Relaxed structures: Cs2FI

In Cs2FI, one I atom in 8 was replaced by S, Se or Te. All runs used one cell of 32 atoms, in which the atoms and the lattice relaxed.

Cs2FI (P4/mbm), relaxed in r2SCAN (VASP):
{"group": "P4/mbm", "cell": {"a": 8.837, "c": 4.236}, "sites": [["Cs", "4h", 0.1579, 0.3421, 0.5], ["F", "2d", 0, 0.5, 0], ["I", "2a", 0, 0, 0]]}

S substituting for I in Cs2FI (P4/mbm), 1 in 8, spin-polarized, relaxed in r2SCAN (VASP):
{"group": "I4/m", "cell": {"a": 12.485, "c": 16.699}, "sites": [["Cs", "16i", 0.0888, 0.75, 0.3731], ["Cs", "16i", 0.0924, 0.7529, 0.121], ["F", "8f", 0.25, 0.25, 0.25], ["F", "8h", 0.2449, 0.7517, 0.5], ["I", "2b", 0, 0, 0.5], ["I", "4c", 0, 0.5, 0], ["I", "4d", 0, 0.5, 0.25], ["I", "4e", 0, 0, 0.2398], ["S", "2a", 0, 0, 0]]}

S substituting for I in Cs2FI (P4/mbm), 1 in 8, spin-polarized, relaxed in PBEsol (Quantum ESPRESSO):
{"group": "I4/m", "cell": {"a": 12.307, "c": 16.265}, "sites": [["Cs", "16i", 0.0883, 0.7496, 0.3726], ["Cs", "16i", 0.0921, 0.753, 0.1202], ["F", "8f", 0.25, 0.25, 0.25], ["F", "8h", 0.2438, 0.7518, 0.5], ["I", "2b", 0, 0, 0.5], ["I", "4c", 0, 0.5, 0], ["I", "4d", 0, 0.5, 0.25], ["I", "4e", 0, 0, 0.2368], ["S", "2a", 0, 0, 0]]}

Se substituting for I in Cs2FI (P4/mbm), 1 in 8, spin-polarized, relaxed in r2SCAN (VASP):
{"group": "I4/m", "cell": {"a": 12.528, "c": 16.695}, "sites": [["Cs", "16i", 0.0885, 0.7505, 0.3731], ["Cs", "16i", 0.0941, 0.7504, 0.1214], ["F", "8f", 0.25, 0.25, 0.25], ["F", "8h", 0.2436, 0.756, 0.5], ["I", "2b", 0, 0, 0.5], ["I", "4c", 0, 0.5, 0], ["I", "4d", 0, 0.5, 0.25], ["I", "4e", 0, 0, 0.238], ["Se", "2a", 0, 0, 0]]}

Se substituting for I in Cs2FI (P4/mbm), 1 in 8, spin-polarized, relaxed in PBEsol (Quantum ESPRESSO):
{"group": "I4/m", "cell": {"a": 12.353, "c": 16.266}, "sites": [["Cs", "16i", 0.0881, 0.7502, 0.3727], ["Cs", "16i", 0.0939, 0.7504, 0.1207], ["F", "8f", 0.25, 0.25, 0.25], ["F", "8h", 0.2426, 0.756, 0.5], ["I", "2b", 0, 0, 0.5], ["I", "4c", 0, 0.5, 0], ["I", "4d", 0, 0.5, 0.25], ["I", "4e", 0, 0, 0.2346], ["Se", "2a", 0, 0, 0]]}

Te substituting for I in Cs2FI (P4/mbm), 1 in 8, spin-polarized, relaxed in r2SCAN (VASP):
{"group": "I4/m", "cell": {"a": 12.61, "c": 16.723}, "sites": [["Cs", "16i", 0.0887, 0.7514, 0.3734], ["Cs", "16i", 0.0968, 0.7456, 0.1225], ["F", "8f", 0.25, 0.25, 0.25], ["F", "8h", 0.2371, 0.2424, 0.5], ["I", "2b", 0, 0, 0.5], ["I", "4c", 0, 0.5, 0], ["I", "4d", 0, 0.5, 0.25], ["I", "4e", 0, 0, 0.2368], ["Te", "2a", 0, 0, 0]]}

Te substituting for I in Cs2FI (P4/mbm), 1 in 8, spin-polarized, relaxed in PBEsol (Quantum ESPRESSO):
{"group": "I4/m", "cell": {"a": 12.43, "c": 16.301}, "sites": [["Cs", "16i", 0.0884, 0.751, 0.3731], ["Cs", "16i", 0.0963, 0.7458, 0.1219], ["F", "8f", 0.25, 0.25, 0.25], ["F", "8h", 0.2378, 0.2416, 0.5], ["I", "2b", 0, 0, 0.5], ["I", "4c", 0, 0.5, 0], ["I", "4d", 0, 0.5, 0.25], ["I", "4e", 0, 0, 0.2338], ["Te", "2a", 0, 0, 0]]}
